Relaxed surfaces of Fe3Ag (Pm-3m)

Miller indices refer to the conventional cell with roughly a = 3.8 Å. A slab's termination, or an adsorbate's site, needn't be the most stable one. Unless it was free, the lattice is the bulk crystal's, which may come from another functional.

A (111) slab (5 Ag and 15 Fe atoms, net moment 43.9 μB), relaxed in r2SCAN:
20
Lattice="5.3359 0 0 2.6679 4.621 0 0 0 23.1134" pbc="T T F"
Ag 0 0 6.978
Fe 2.668 0.043 7.354
Fe 1.371 2.289 7.354
Fe 3.965 2.289 7.354
Fe 1.312 0.758 9.323
Fe 4.024 0.758 9.323
Fe 2.668 3.106 9.323
Ag 5.336 3.081 9.456
Ag 2.668 1.54 11.557
Fe 5.336 1.54 11.557
Fe 4.002 3.851 11.557
Fe 6.67 3.851 11.557
Ag 0 0 13.657
Fe 4.024 2.323 13.79
Fe 6.648 2.323 13.79
Fe 5.336 4.596 13.79
Fe 1.371 0.792 15.759
Fe 3.965 0.792 15.759
Fe 2.668 3.038 15.759
Ag 5.336 3.081 16.135

A (100) slab (3 Ag and 9 Fe atoms, net moment 25.9 μB), relaxed in r2SCAN with the first 4 atoms held:
12
Lattice="3.773 0 0 0 3.773 0 0 0 23.8325" pbc="T T F"
Fe 1.887 0 10.973
Fe 0 1.887 10.973
Ag 0 0 12.86
Fe 1.887 1.887 12.86
Fe 1.887 0 7.234
Fe 0 1.887 7.234
Ag 0 0 9.113
Fe 1.887 1.887 9.056
Fe 1.887 0 14.722
Fe 0 1.887 14.722
Fe 1.887 1.887 16.246
Ag 0 0 16.727

A (221) slab (18 Ag and 54 Fe atoms, net moment 158.4 μB), relaxed in r2SCAN:
72
Lattice="5.3359 0 0 0 16.0076 0 0 0 25.7191" pbc="T T F"
Fe 1.214 1.179 7.354
Fe 4.121 1.179 7.354
Ag 2.668 14.913 7.546
Fe 0 14.997 7.782
Ag 0 7.477 8.018
Fe 2.668 8.39 8.209
Ag 0 10.395 8.439
Fe 1.347 12.722 8.456
Fe 3.989 12.722 8.456
Fe 1.185 5.013 8.679
Fe 4.151 5.013 8.679
Ag 2.668 2.815 8.791
Fe 0 2.736 8.948
Fe 2.668 10.718 9.269
Fe 1.367 0.358 9.537
Fe 3.968 0.358 9.537
Fe 1.262 8.738 10.103
Fe 4.074 8.738 10.103
Fe 2.668 14.001 10.161
Ag 0 14.126 10.239
Ag 2.668 6.47 10.291
Fe 0 6.445 10.477
Fe 1.353 4.088 10.898
Fe 3.983 4.088 10.898
Fe 1.278 11.909 10.952
Fe 4.057 11.909 10.952
Fe 2.668 1.788 11.319
Ag 0 1.765 11.378
Ag 2.668 9.878 11.947
Fe 0 9.98 11.896
Fe 1.338 15.487 11.982
Fe 3.998 15.487 11.982
Fe 1.36 7.602 12.445
Fe 3.975 7.602 12.445
Ag 0 5.336 12.86
Fe 2.668 5.336 12.86
Fe 0 13.34 12.86
Ag 2.668 13.34 12.86
Fe 1.36 3.07 13.274
Fe 3.975 3.07 13.274
Fe 1.338 11.192 13.738
Fe 3.998 11.192 13.738
Fe 0 0.691 13.823
Ag 2.668 0.794 13.772
Ag 0 8.907 14.341
Fe 2.668 8.883 14.4
Fe 1.353 6.584 14.821
Fe 3.983 6.584 14.821
Fe 1.278 14.77 14.767
Fe 4.057 14.77 14.767
Fe 0 4.226 15.242
Ag 2.668 4.202 15.429
Ag 0 12.553 15.48
Fe 1.262 1.934 15.616
Fe 4.074 1.934 15.616
Fe 2.668 12.678 15.558
Fe 1.367 10.314 16.182
Fe 3.968 10.314 16.182
Fe 2.668 15.961 16.45
Fe 0 7.936 16.771
Ag 2.668 7.856 16.928
Fe 1.185 5.659 17.04
Fe 4.151 5.659 17.04
Ag 0 0.277 17.28
Fe 1.347 13.958 17.263
Fe 3.989 13.958 17.263
Fe 2.668 2.281 17.51
Ag 0 3.194 17.701
Fe 0 11.682 17.938
Ag 2.668 11.767 18.174
Fe 1.214 9.493 18.365
Fe 4.121 9.493 18.365

A (110) slab (4 Ag and 12 Fe atoms, net moment 35.4 μB), relaxed in r2SCAN with the first 8 atoms held:
16
Lattice="3.773 0 0 0 5.3359 0 0 0 23.7377" pbc="T T F"
Fe 0 0 9.868
Ag 0 2.668 9.868
Fe 1.887 1.334 11.202
Fe 1.887 4.002 11.202
Ag 0 0 12.536
Fe 0 2.668 12.536
Fe 1.887 1.334 13.87
Fe 1.887 4.002 13.87
Ag 0 0 7.053
Fe 0 2.668 7.298
Fe 1.887 1.32 8.479
Fe 1.887 4.016 8.479
Fe 0 0 15.153
Ag 0 2.668 15.334
Fe 1.887 1.175 16.294
Fe 1.887 4.161 16.294
